Relaxed structures: F-43m InP(100) on P63/mmc AgAlO2(10-10)

4 cells of InP(100) on 2 of AgAlO2(10-10), with [010] along [1-210]; the film is strained by +3.8% and −2.5% in the plane and −0.7% along its normal. The learned potential PET-MAD placed the film on the substrate, for up to three pairs of terminations. DFT then relaxed up to 6 Å on each side of the interface, with the rest of the substrate held and the rest of the film rigid, and the same atoms of each slab alone.

The interface (32 Ag, 32 Al, 32 In, 64 O and 32 P atoms), relaxed in r2SCAN+rVV10:
192
Lattice="5.7384 0 0 0 12.2236 0 0 0 56" pbc="T T F"
Ag 0.002 3.053 6.637
Ag 2.872 3.053 6.637
O 2.868 0.948 6.818
O 5.737 0.948 6.818
O 2.867 5.158 6.818
O 5.737 5.158 6.818
Al 1.434 0.211 7.655
Al 4.303 0.211 7.655
Al 1.434 5.895 7.654
Al 4.303 5.895 7.654
O 2.868 7.041 8.357
O 5.737 7.041 8.357
Ag 0.001 9.167 8.358
Ag 2.87 9.167 8.358
O 2.868 11.29 8.358
O 5.737 11.29 8.358
Ag 1.435 3.055 9.235
Ag 4.304 3.055 9.235
O 1.435 0.957 9.343
O 4.304 0.957 9.343
O 1.434 5.152 9.343
O 4.303 5.152 9.343
Al 0 6.134 10.107
Al 2.869 6.134 10.107
Al 0 12.2 10.108
Al 2.869 12.2 10.108
O 1.435 7.079 10.923
O 4.304 7.079 10.923
Ag 1.436 9.167 10.894
Ag 4.305 9.167 10.894
O 1.434 11.254 10.924
O 4.303 11.254 10.924
Ag 0.001 3.056 11.74
Ag 2.87 3.056 11.74
O 0 0.942 11.764
O 2.869 0.942 11.764
O 0 5.169 11.764
O 2.869 5.169 11.764
Al 1.435 0 12.586
Al 4.304 0 12.586
Al 1.435 6.112 12.586
Al 4.304 6.112 12.586
O 0 7.065 13.414
O 2.869 7.065 13.414
Ag 0 9.168 13.414
Ag 2.869 9.168 13.414
O 0 11.27 13.414
O 2.869 11.27 13.414
O 1.435 0.954 14.242
O 4.304 0.954 14.242
Ag 1.435 3.056 14.242
Ag 4.304 3.056 14.242
O 1.435 5.158 14.242
O 4.304 5.158 14.242
Al 0 0 15.07
Al 2.869 0 15.07
Al 0 6.112 15.07
Al 2.869 6.112 15.07
O 1.435 7.065 15.899
O 4.304 7.065 15.899
Ag 1.435 9.168 15.899
Ag 4.304 9.168 15.899
O 1.435 11.27 15.899
O 4.304 11.27 15.899
O 0 0.954 16.727
O 2.869 0.954 16.727
Ag 0 3.056 16.727
Ag 2.869 3.056 16.727
O 0 5.158 16.727
O 2.869 5.158 16.727
Al 1.435 0 17.555
Al 4.304 0 17.555
Al 1.435 6.112 17.555
Al 4.304 6.112 17.555
O 0 7.065 18.383
O 2.869 7.065 18.383
Ag 0 9.168 18.383
Ag 2.869 9.168 18.383
O 0 11.27 18.383
O 2.869 11.27 18.383
O 1.435 0.954 19.212
O 4.304 0.954 19.212
Ag 1.435 3.056 19.212
Ag 4.304 3.056 19.212
O 1.435 5.158 19.212
O 4.304 5.158 19.212
Al 0 0 20.04
Al 2.869 0 20.04
Al 0 6.112 20.04
Al 2.869 6.112 20.04
O 1.436 7.06 20.871
O 4.303 7.062 20.87
Ag 1.435 9.165 20.91
Ag 4.305 9.169 20.911
O 1.435 11.272 20.871
O 4.304 11.277 20.871
O 0.004 0.958 21.704
O 2.867 0.954 21.706
Ag 0.001 3.057 21.739
Ag 2.869 3.054 21.74
O 2.873 5.153 21.702
O 5.736 5.155 21.703
Al 1.437 0.01 22.505
Al 4.304 0.022 22.511
Al 1.437 6.091 22.503
Al 4.304 6.095 22.514
O 2.878 7.075 23.326
O 5.732 7.09 23.312
O 2.879 11.243 23.324
O 5.731 11.257 23.314
Ag 0.004 9.174 23.482
Ag 2.869 9.158 23.477
O 1.444 0.949 24.224
O 4.301 0.959 24.204
O 1.431 5.139 24.183
O 4.311 5.167 24.235
Ag 1.437 3.049 24.285
Ag 4.306 3.061 24.285
Al 0.041 6.273 24.94
Al 0.029 12.1 24.938
Al 2.83 6.233 24.961
Al 2.835 12.06 24.959
O 1.438 6.953 25.824
O 1.411 11.31 25.802
O 4.296 6.902 25.903
O 4.319 11.488 25.906
Ag 4.122 9.107 26.654
Ag 1.266 9.318 26.926
In 4.435 6.223 27.966
In 4.608 11.974 27.992
P 0.422 1.596 28.358
P 2.923 4.353 28.358
P 0.374 7.825 28.714
P 2.96 10.327 28.72
In 4.548 2.982 29.904
In 1.632 0.003 30.026
In 1.708 5.965 30.015
In 4.545 9.076 30.288
P 3.146 1.468 31.484
P 0.215 4.486 31.483
P 3.066 7.494 31.581
P 0.285 10.672 31.573
In 1.677 2.974 32.992
In 4.547 6.03 32.992
In 1.677 9.085 32.992
In 4.547 12.141 32.992
P 0.243 1.446 34.453
P 3.112 4.502 34.453
P 0.243 7.558 34.453
P 3.112 10.614 34.453
In 4.547 2.974 35.915
In 1.677 6.03 35.915
In 4.547 9.085 35.915
In 1.677 12.141 35.915
P 3.112 1.446 37.377
P 0.243 4.502 37.377
P 3.112 7.558 37.377
P 0.243 10.614 37.377
In 1.677 2.974 38.838
In 4.547 6.03 38.838
In 1.677 9.085 38.838
In 4.547 12.141 38.838
P 0.243 1.446 40.3
P 3.112 4.502 40.3
P 0.243 7.558 40.3
P 3.112 10.614 40.3
In 4.547 2.974 41.761
In 1.677 6.03 41.761
In 4.547 9.085 41.761
In 1.677 12.141 41.761
P 3.112 1.446 43.223
P 0.243 4.502 43.223
P 3.112 7.558 43.223
P 0.243 10.614 43.223
In 1.677 2.974 44.684
In 4.547 6.03 44.684
In 1.677 9.085 44.684
In 4.547 12.141 44.684
P 0.26 1.44 46.137
P 3.097 4.508 46.135
P 0.26 7.552 46.137
P 3.097 10.62 46.135
In 4.546 2.973 47.582
In 1.678 6.029 47.646
In 4.546 9.085 47.582
In 1.678 12.141 47.646
P 3.337 1.264 49.158
P 0.018 4.687 49.157
P 3.337 7.375 49.158
P 0.018 10.799 49.157
In 1.671 2.97 49.359
In 1.671 9.081 49.359

The strained slab of F-43m InP(100) alone (32 In and 32 P atoms), relaxed in r2SCAN+rVV10:
64
Lattice="5.7384 0 0 0 12.2236 0 0 0 34.56" pbc="T T F"
In 4.56 6.028 6.693
In 4.559 12.14 6.695
P 0.474 1.624 6.944
P 2.905 4.321 6.942
P 0.475 7.735 6.943
P 2.905 10.432 6.944
In 4.558 2.972 8.466
In 1.69 6.027 8.528
In 4.559 9.083 8.465
In 1.689 12.139 8.529
P 3.138 1.45 9.976
P 0.244 4.49 9.976
P 3.138 7.562 9.975
P 0.243 10.601 9.975
In 1.691 2.969 11.436
In 4.56 6.025 11.436
In 1.691 9.081 11.436
In 4.56 12.137 11.436
P 0.256 1.442 12.897
P 3.125 4.497 12.897
P 0.256 7.553 12.897
P 3.125 10.609 12.897
In 4.56 2.969 14.359
In 1.691 6.025 14.359
In 4.56 9.081 14.359
In 1.691 12.137 14.359
P 3.125 1.442 15.82
P 0.256 4.497 15.82
P 3.125 7.553 15.82
P 0.256 10.609 15.82
In 1.691 2.969 17.282
In 4.56 6.025 17.282
In 1.691 9.081 17.282
In 4.56 12.137 17.282
P 0.256 1.442 18.743
P 3.125 4.497 18.743
P 0.256 7.553 18.743
P 3.125 10.609 18.743
In 4.56 2.969 20.205
In 1.691 6.025 20.205
In 4.56 9.081 20.205
In 1.691 12.137 20.205
P 3.125 1.442 21.666
P 0.256 4.497 21.666
P 3.125 7.553 21.666
P 0.256 10.609 21.666
In 1.691 2.969 23.128
In 4.56 6.025 23.128
In 1.691 9.081 23.128
In 4.56 12.137 23.128
P 0.273 1.436 24.581
P 3.11 4.503 24.579
P 0.273 7.548 24.581
P 3.11 10.615 24.579
In 4.559 2.969 26.025
In 4.559 9.08 26.025
In 1.691 6.025 26.089
In 1.691 12.137 26.089
P 3.35 1.259 27.602
P 0.032 4.683 27.601
P 3.35 7.371 27.602
P 0.032 10.795 27.601
In 1.684 2.965 27.803
In 1.684 9.077 27.803

The interface (32 Ag, 32 Al, 32 In, 64 O and 32 P atoms), relaxed in r2SCAN+rVV10:
192
Lattice="5.7384 0 0 0 12.2236 0 0 0 57.6" pbc="T T F"
Ag 0.002 3.053 6.818
Ag 2.872 3.053 6.818
O 2.868 0.948 7
O 5.737 0.948 7
O 2.867 5.158 7
O 5.737 5.158 7
Al 1.434 0.211 7.836
Al 4.303 0.211 7.836
Al 1.434 5.895 7.836
Al 4.303 5.895 7.836
O 2.868 7.041 8.538
O 5.737 7.041 8.538
Ag 0.001 9.167 8.54
Ag 2.87 9.167 8.54
O 2.868 11.29 8.539
O 5.737 11.29 8.539
Ag 1.435 3.055 9.416
Ag 4.304 3.055 9.416
O 1.435 0.957 9.525
O 4.304 0.957 9.525
O 1.434 5.152 9.525
O 4.303 5.152 9.525
Al 0 6.134 10.289
Al 2.869 6.134 10.289
Al 0 12.2 10.289
Al 2.869 12.2 10.289
O 1.435 7.079 11.104
O 4.304 7.079 11.104
Ag 1.436 9.167 11.075
Ag 4.305 9.167 11.075
O 1.434 11.254 11.105
O 4.303 11.254 11.105
O 0 0.942 11.946
O 2.869 0.942 11.946
Ag 0.001 3.056 11.922
Ag 2.87 3.056 11.922
O 0 5.169 11.946
O 2.869 5.169 11.946
Al 1.435 0 12.767
Al 4.304 0 12.767
Al 1.435 6.112 12.767
Al 4.304 6.112 12.767
O 0 7.065 13.595
O 2.869 7.065 13.595
Ag 0 9.168 13.595
Ag 2.869 9.168 13.595
O 0 11.27 13.595
O 2.869 11.27 13.595
O 1.435 0.954 14.423
O 4.304 0.954 14.423
Ag 1.435 3.056 14.423
Ag 4.304 3.056 14.423
O 1.435 5.158 14.423
O 4.304 5.158 14.423
Al 0 0 15.252
Al 2.869 0 15.252
Al 0 6.112 15.252
Al 2.869 6.112 15.252
O 1.435 7.065 16.08
O 4.304 7.065 16.08
Ag 1.435 9.168 16.08
Ag 4.304 9.168 16.08
O 1.435 11.27 16.08
O 4.304 11.27 16.08
O 0 0.954 16.908
O 2.869 0.954 16.908
Ag 0 3.056 16.908
Ag 2.869 3.056 16.908
O 0 5.158 16.908
O 2.869 5.158 16.908
Al 1.435 0 17.736
Al 4.304 0 17.736
Al 1.435 6.112 17.736
Al 4.304 6.112 17.736
O 0 7.065 18.565
O 2.869 7.065 18.565
Ag 0 9.168 18.565
Ag 2.869 9.168 18.565
O 0 11.27 18.565
O 2.869 11.27 18.565
O 1.435 0.954 19.393
O 4.304 0.954 19.393
Ag 1.435 3.056 19.393
Ag 4.304 3.056 19.393
O 1.435 5.158 19.393
O 4.304 5.158 19.393
Al 0 0 20.221
Al 2.869 0 20.221
Al 0 6.112 20.221
Al 2.869 6.112 20.221
O 1.444 11.261 21.026
O 4.313 11.262 21.033
O 1.419 7.058 21.065
O 4.296 7.051 21.067
Ag 1.43 9.155 21.06
Ag 4.301 9.151 21.061
O 0.018 0.939 21.9
O 2.885 0.938 21.896
O 2.844 5.143 21.869
O 5.722 5.133 21.872
Ag 2.878 3.049 21.98
Ag 5.731 3.043 21.975
Al 1.459 12.194 22.646
Al 4.279 6.039 22.724
Al 1.397 6.07 22.703
Al 4.327 12.204 22.667
O 0.037 11.179 23.448
O 2.899 11.181 23.449
O 2.834 7.05 23.534
O 5.686 6.996 23.585
Ag 2.865 9.106 23.582
Ag 5.717 9.073 23.576
O 1.424 5.08 24.341
O 4.224 5.102 24.34
O 4.328 0.813 24.391
O 1.483 0.879 24.394
Ag 1.459 2.99 24.53
Al 0.102 12.03 25.049
Al 2.783 6.104 25.118
Al 2.886 12.015 25.056
Al 5.685 5.948 25.233
Ag 4.34 2.83 25.322
O 1.492 11.22 25.938
O 1.346 6.916 25.994
O 4.431 11.328 26.014
Ag 1.351 9.038 26.089
O 4.124 6.521 26.321
P 5.676 3.953 26.96
Ag 3.911 8.475 27.053
P 4.26 10.698 27.544
In 4.313 5.513 28.375
In 1.29 2.612 28.579
In 3.251 0.504 28.788
In 0.614 9.654 28.77
P 5.272 7.532 29.84
P 2.465 4.528 29.923
P 5.252 1.48 30.084
P 2.362 10.705 30.205
In 0.985 6.039 31.424
In 3.824 3.033 31.498
In 3.845 9.025 31.475
In 0.856 12.211 31.592
P 2.385 1.457 32.966
P 5.255 4.513 32.966
P 2.385 7.569 32.966
P 5.255 10.624 32.966
In 0.951 2.985 34.428
In 3.82 6.04 34.428
In 0.951 9.096 34.428
In 3.82 12.152 34.428
P 5.255 1.457 35.889
P 2.385 4.513 35.889
P 5.255 7.569 35.889
P 2.385 10.624 35.889
In 3.82 2.985 37.351
In 0.951 6.04 37.351
In 3.82 9.096 37.351
In 0.951 12.152 37.351
P 2.385 1.457 38.812
P 5.255 4.513 38.812
P 2.385 7.569 38.812
P 5.255 10.624 38.812
In 0.951 2.985 40.274
In 3.82 6.04 40.274
In 0.951 9.096 40.274
In 3.82 12.152 40.274
P 5.255 1.457 41.735
P 2.385 4.513 41.735
P 5.255 7.569 41.735
P 2.385 10.624 41.735
In 3.82 2.985 43.197
In 0.951 6.04 43.197
In 3.82 9.096 43.197
In 0.951 12.152 43.197
P 2.385 1.457 44.659
P 5.255 4.513 44.659
P 2.385 7.569 44.659
P 5.255 10.624 44.659
In 0.94 3.01 46.117
In 3.829 6.013 46.114
In 0.94 9.122 46.117
In 3.829 12.125 46.114
P 5.252 1.456 47.572
P 2.381 4.519 47.631
P 5.252 7.567 47.572
P 2.381 10.63 47.631
In 1.286 0.28 48.998
In 3.481 2.64 48.984
In 1.286 6.392 48.998
In 3.481 8.752 48.984
P 2.376 1.479 50.815
P 2.376 7.591 50.815

The strained slab of F-43m InP(100) alone (32 In and 32 P atoms), relaxed in r2SCAN+rVV10:
64
Lattice="5.7384 0 0 0 12.2236 0 0 0 38.4" pbc="T T F"
P 5.043 3.535 7.303
P 3.632 10.961 8.314
In 3.625 1.452 8.417
In 1.144 2.708 8.873
In 4.267 5.241 8.949
In 0.047 9.798 9.213
P 5.162 7.45 10.111
P 2.366 10.58 10.102
P 2.31 4.514 10.35
P 5.25 1.518 10.445
In 0.91 6.087 11.748
In 3.745 9 11.712
In 0.961 12.181 11.749
In 3.781 3.01 11.816
P 2.365 1.448 13.227
P 5.234 4.504 13.227
P 2.365 7.56 13.227
P 5.234 10.616 13.227
In 0.93 2.976 14.688
In 3.799 6.032 14.688
In 0.93 9.088 14.688
In 3.799 12.144 14.688
P 5.234 1.448 16.15
P 2.365 4.504 16.15
P 5.234 7.56 16.15
P 2.365 10.616 16.15
In 3.799 2.976 17.612
In 0.93 6.032 17.612
In 3.799 9.088 17.612
In 0.93 12.144 17.612
P 2.365 1.448 19.073
P 5.234 4.504 19.073
P 2.365 7.56 19.073
P 5.234 10.616 19.073
In 0.93 2.976 20.535
In 3.799 6.032 20.535
In 0.93 9.088 20.535
In 3.799 12.144 20.535
P 5.234 1.448 21.996
P 2.365 4.504 21.996
P 5.234 7.56 21.996
P 2.365 10.616 21.996
In 3.799 2.976 23.458
In 0.93 6.032 23.458
In 3.799 9.088 23.458
In 0.93 12.144 23.458
P 2.365 1.448 24.919
P 5.234 4.504 24.919
P 2.365 7.56 24.919
P 5.234 10.616 24.919
In 0.919 3.002 26.377
In 3.808 6.005 26.374
In 0.919 9.113 26.377
In 3.808 12.116 26.374
P 5.231 1.447 27.832
P 5.231 7.559 27.832
P 2.36 4.51 27.891
P 2.36 10.622 27.891
In 3.46 2.631 29.245
In 3.46 8.743 29.245
In 1.265 0.272 29.259
In 1.265 6.383 29.259
P 2.355 1.47 31.076
P 2.355 7.582 31.076
